Relaxed structures from a DFT study of the reaction H* + H* → H2(g) (recombinative desorption) at two bonded surface atoms (Al-H and N-H) on otherwise clean GaN(10-10)

They can include metastable forms and reference structures, such as a clean host or a free molecule. Learned potentials proposed many of the starting structures, and made any amorphous part.

A slab (AlGa47H18N48), relaxed in r2SCAN+rVV10 with the first 48 atoms held:
114
Lattice="12.7076 0 0 0 10.3482 0 0 0 22.5" pbc="T T F"
H 0 4.658 6
H 3.177 4.658 6
H 6.354 4.658 6
H 9.531 4.658 6
H 0 9.832 6
H 3.177 9.832 6
H 6.354 9.832 6
H 9.531 9.832 6
H 0 2.281 6.529
H 3.177 2.281 6.529
H 6.354 2.281 6.529
H 9.531 2.281 6.529
H 0 7.455 6.529
H 3.177 7.455 6.529
H 6.354 7.455 6.529
H 9.531 7.455 6.529
Ga 0 0 7.483
Ga 3.177 0 7.483
Ga 6.354 0 7.483
Ga 9.531 0 7.483
N 0 1.949 7.483
N 3.177 1.949 7.483
N 6.354 1.949 7.483
N 9.531 1.949 7.483
Ga 0 5.174 7.483
Ga 3.177 5.174 7.483
Ga 6.354 5.174 7.483
Ga 9.531 5.174 7.483
N 0 7.123 7.483
N 3.177 7.123 7.483
N 6.354 7.123 7.483
N 9.531 7.123 7.483
Ga 1.589 2.587 8.4
Ga 4.765 2.587 8.4
Ga 7.942 2.587 8.4
Ga 11.119 2.587 8.4
N 1.589 4.536 8.4
N 4.765 4.536 8.4
N 7.942 4.536 8.4
N 11.119 4.536 8.4
Ga 1.589 7.761 8.4
Ga 4.765 7.761 8.4
Ga 7.942 7.761 8.4
Ga 11.119 7.761 8.4
N 1.589 9.71 8.4
N 4.765 9.71 8.4
N 7.942 9.71 8.4
N 11.119 9.71 8.4
N 1.597 1.931 10.225
N 4.765 1.922 10.211
N 7.933 1.931 10.225
N 11.119 1.926 10.224
Ga 1.588 5.129 10.243
Ga 4.765 5.139 10.231
Ga 7.943 5.129 10.243
Ga 11.119 5.131 10.249
N 1.59 7.095 10.221
N 4.765 7.101 10.221
N 7.941 7.094 10.221
N 11.119 7.096 10.222
Ga 1.588 10.315 10.244
Ga 4.765 10.31 10.243
Ga 7.943 10.315 10.244
Ga 11.119 10.308 10.245
Ga 0.006 2.585 11.11
Ga 3.2 2.569 11.14
Ga 6.331 2.569 11.14
Ga 9.525 2.584 11.11
Ga 0 7.761 11.108
Ga 3.175 7.771 11.101
Ga 6.356 7.771 11.101
Ga 9.531 7.761 11.108
N 0.003 4.522 11.168
N 3.19 4.516 11.156
N 6.341 4.516 11.156
N 9.528 4.522 11.168
N 0 9.696 11.161
N 3.175 9.701 11.159
N 6.356 9.702 11.159
N 9.531 9.696 11.161
N 0.006 1.906 13.002
N 3.227 1.939 13.005
N 6.304 1.939 13.005
N 9.525 1.907 13.002
Ga 3.146 5.119 13.021
Ga 6.385 5.119 13.021
N 0.003 7.076 13
N 3.179 7.064 12.995
N 6.352 7.064 12.995
N 9.528 7.076 13
Ga 0.003 5.127 13.096
Ga 9.528 5.127 13.095
Ga 0 10.308 13.085
Ga 3.174 10.337 13.082
Ga 6.356 10.337 13.082
Ga 9.531 10.307 13.085
Ga 1.615 2.707 13.633
Ga 7.916 2.707 13.633
Ga 11.119 2.721 13.638
Ga 1.593 7.903 13.631
Ga 4.765 7.914 13.6
Ga 7.938 7.903 13.631
Ga 11.119 7.897 13.636
N 4.765 4.446 13.847
N 1.599 4.507 13.892
N 7.932 4.507 13.892
N 11.119 4.513 13.895
N 1.593 9.692 13.88
N 4.765 9.69 13.855
N 7.938 9.692 13.88
N 11.119 9.688 13.887
Al 4.765 2.526 13.967
H 4.765 4.754 14.82
H 4.767 2.148 15.511
